Relaxed point defects in BeCdS2 (Pna21)

Each is one defect in a periodic cell, named by the atoms that it adds and removes. Nearby atoms may have rearranged, and its site needn't be the most stable one. Unless it was free, the lattice is the bulk crystal's, which may come from another functional.

Li in place of one Be atom (Be15Cd16LiS32, charge +1), relaxed in r2SCAN+rVV10:
64
Lattice="-6.4114 -7.6324 6.1787 6.4114 -7.6324 6.1787 -6.4114 7.6324 6.1787" pbc="T T T"
S 0.703 -2.593 2.517
S -2.466 -1.181 2.555
Be -0.455 -0.936 3.199
S -3.567 -3.12 5.224
S -0.392 -0.739 5.273
S 2.502 -6.417 5.591
S -0.729 -5.04 5.57
S -3.917 1.152 5.619
Be 3.611 -4.651 6.122
Be 0.471 -6.686 6.206
Cd 0.523 -2.882 6.162
Be -5.953 0.956 6.182
Be -2.736 2.815 6.172
Cd -5.777 4.647 6.226
Be -2.45 -4.351 6.341
Cd -5.881 -2.811 6.257
Cd -2.688 -0.936 6.266
Li -6.404 -6.462 6.431
S 3.542 -4.561 8.241
S 0.347 -6.891 8.287
S -2.86 -4.539 8.307
S -6.08 0.729 8.286
S -2.923 3.11 8.253
S -6.085 -6.885 8.555
S 0.746 -2.676 8.648
S 0.761 -10.241 8.684
S -2.456 -8.817 8.673
S -8.855 -1.23 8.658
S -5.646 -2.616 8.756
S -2.442 -1.169 8.795
Be -0.363 -0.979 9.141
Be -3.68 -10.464 9.244
Cd -6.943 2.9 9.223
Be 2.767 -10.485 9.274
Be -0.418 -8.586 9.256
Cd -3.734 -6.74 9.288
Cd 2.664 -6.681 9.288
Cd -0.526 -4.766 9.313
Cd -6.993 -4.699 9.312
Be -3.619 -2.836 9.313
Be -6.846 -0.954 9.271
Cd -3.761 0.965 9.257
S 0.028 -0.74 11.247
S -3.642 -10.648 11.338
S -9.94 -3.205 11.309
S -0.311 -8.329 11.354
S -3.432 -3.035 11.419
S -6.763 -0.705 11.384
S -11.002 0.364 11.489
S -0.862 -12.338 11.657
S -3.907 -6.432 11.803
S -7.104 -4.96 11.82
S -0.719 -5.006 11.813
Cd -2.619 -8.574 12.319
Be -5.965 -6.659 12.325
Cd -5.805 -2.854 12.347
Be -2.746 -4.779 12.399
Cd -9.038 -1.119 12.353
Cd -2.705 -0.87 12.449
S -6.135 -6.875 14.404
S -2.883 -4.563 14.509
Cd -3.777 -6.77 15.255
Be -3.63 -10.53 15.394
Cd -6.993 -4.698 15.374

Li in place of one Be atom (Be39Cd40LiS80, charge -1), relaxed in r2SCAN+rVV10:
160
Lattice="0 15.2647 0 6.4114 7.6324 -12.3575 -12.8228 7.6324 -6.1787" pbc="T T T"
S -2.871 18.348 -16.437
S -6.094 23.625 -16.431
S -2.885 25.981 -16.428
S -6.12 15.971 -16.272
S -2.491 14.08 -16.011
S -5.693 20.256 -16.009
S -2.489 21.718 -16.013
S -5.698 27.896 -15.994
Be -0.462 14.309 -15.452
Cd -3.793 16.198 -15.453
Be -3.652 20.031 -15.454
Cd -6.974 25.787 -15.451
Be -3.661 12.409 -15.444
Be -6.866 14.312 -15.36
Cd -6.991 18.142 -15.442
Cd -0.571 18.141 -15.438
Be -6.858 21.931 -15.449
Be -0.451 21.943 -15.447
Cd -3.775 23.827 -15.447
Cd -0.565 25.784 -15.441
S -3.523 12.177 -13.333
S 2.792 12.233 -13.344
S -6.744 14.501 -13.259
S -0.34 14.558 -13.345
S -3.518 19.808 -13.34
S 2.883 19.824 -13.333
S -6.725 22.161 -13.342
S -0.318 22.172 -13.339
S -0.723 10.266 -12.925
S 2.496 16.446 -12.921
S -3.92 16.45 -12.912
S -7.126 17.9 -12.904
S -0.711 17.906 -12.92
S -3.918 24.073 -12.929
S 2.488 24.098 -12.917
S -7.124 25.521 -12.931
Be -2.755 10.486 -12.359
Be 3.625 10.567 -12.384
Cd -2.652 14.342 -12.356
Cd 3.791 14.328 -12.359
Be 0.457 16.231 -12.359
Be -2.749 18.118 -12.353
Be 3.659 18.131 -12.363
Cd -5.838 20.004 -12.359
Cd 0.576 20.018 -12.354
Cd -2.634 21.962 -12.355
Be -5.956 23.85 -12.36
Be 0.46 23.862 -12.36
Be -9.16 25.755 -12.357
Cd -5.835 12.35 -12.324
Cd 0.504 12.404 -12.332
Cd -9.075 14.327 -12.329
Be -5.959 16.221 -12.34
Be -9.159 18.121 -12.348
Cd -9.041 21.964 -12.344
Cd 3.826 21.999 -12.345
S 0.326 8.363 -10.251
S -9.293 10.718 -10.258
S -2.884 10.715 -10.253
S 3.508 10.739 -10.256
S 0.322 15.999 -10.251
S 3.523 18.354 -10.252
S -6.088 23.629 -10.254
S -6.091 15.999 -10.232
S -9.297 18.337 -10.241
S -2.876 18.353 -10.246
S 3.919 6.449 -9.82
S -5.694 12.623 -9.815
S 0.705 12.636 -9.823
S -8.904 14.087 -9.818
S -2.492 14.086 -9.838
S 3.921 14.089 -9.839
S -5.687 20.258 -9.842
S 0.71 20.261 -9.837
S -8.893 21.703 -9.84
S -2.489 21.72 -9.837
Cd -3.774 8.565 -9.26
Cd 2.66 8.574 -9.275
Cd -6.991 10.509 -9.252
Cd -0.563 10.512 -9.265
Be -10.066 12.402 -9.262
Be -3.653 12.406 -9.269
Be 2.752 12.413 -9.268
Be -6.862 14.306 -9.258
Be -0.456 14.314 -9.267
Cd -10.196 16.193 -9.253
Cd -3.771 16.201 -9.266
Cd 2.643 16.202 -9.259
Cd -0.562 18.149 -9.252
Cd -6.979 18.157 -9.26
Be -10.067 20.033 -9.265
Be -3.652 20.042 -9.269
Be 2.75 20.047 -9.27
Be -6.856 21.934 -9.273
Be -0.449 21.941 -9.271
Cd -10.193 23.821 -9.248
S -0.305 6.896 -7.164
S -9.921 12.171 -7.159
S -3.486 12.18 -7.169
S 2.903 12.181 -7.165
S -6.726 14.542 -7.153
S -0.31 14.54 -7.166
S -9.929 19.813 -7.157
S -3.51 19.812 -7.166
S 2.884 19.807 -7.164
S -6.676 22.165 -7.174
S -10.128 8.825 -6.782
S 2.497 8.815 -6.751
S -0.703 10.261 -6.753
S -3.918 16.452 -6.754
S -3.885 8.809 -6.744
S -7.029 10.309 -6.738
S -10.328 16.446 -6.738
S 2.498 16.443 -6.744
S -7.12 17.905 -6.743
S -0.71 17.897 -6.739
Cd 0.573 4.741 -6.164
Cd -2.619 6.693 -6.171
Li -12.334 8.612 -6.18
Be -5.924 8.594 -6.184
Be 0.463 8.589 -6.18
Be -9.072 10.482 -6.203
Be -2.733 10.49 -6.175
Cd -12.253 12.37 -6.174
Cd -5.786 12.422 -6.158
Cd 0.579 12.376 -6.202
Cd -9.052 14.322 -6.176
Cd -2.631 14.344 -6.189
Be -12.372 16.223 -6.182
Be -5.954 16.231 -6.175
Be 0.459 16.222 -6.162
Be -9.162 18.127 -6.18
Be -2.75 18.123 -6.175
Cd -12.257 20.024 -6.162
Cd -5.829 20.011 -6.177
Cd -9.006 21.959 -6.175
S -6.083 8.362 -4.076
S 0.314 8.364 -4.074
S -2.883 10.715 -4.068
S -6.083 15.999 -4.069
S 0.313 15.979 -4.069
S -2.902 18.354 -4.077
S -5.708 5.002 -3.667
S 0.719 4.99 -3.659
S -2.49 6.45 -3.657
S 0.727 12.6 -3.701
S -2.519 14.076 -3.691
S -5.701 12.628 -3.642
Cd -0.58 2.869 -3.066
Be -3.675 4.782 -3.094
Be -0.446 6.667 -3.091
Cd -3.769 8.564 -3.076
Cd -0.564 10.522 -3.066
Be -3.663 12.407 -3.083
Be -0.479 14.242 -3.112
Cd -3.759 16.198 -3.063
S -0.354 14.413 -1.075
S -0.309 6.906 -0.987
S -0.82 2.768 -0.596
S -0.712 10.263 -0.56
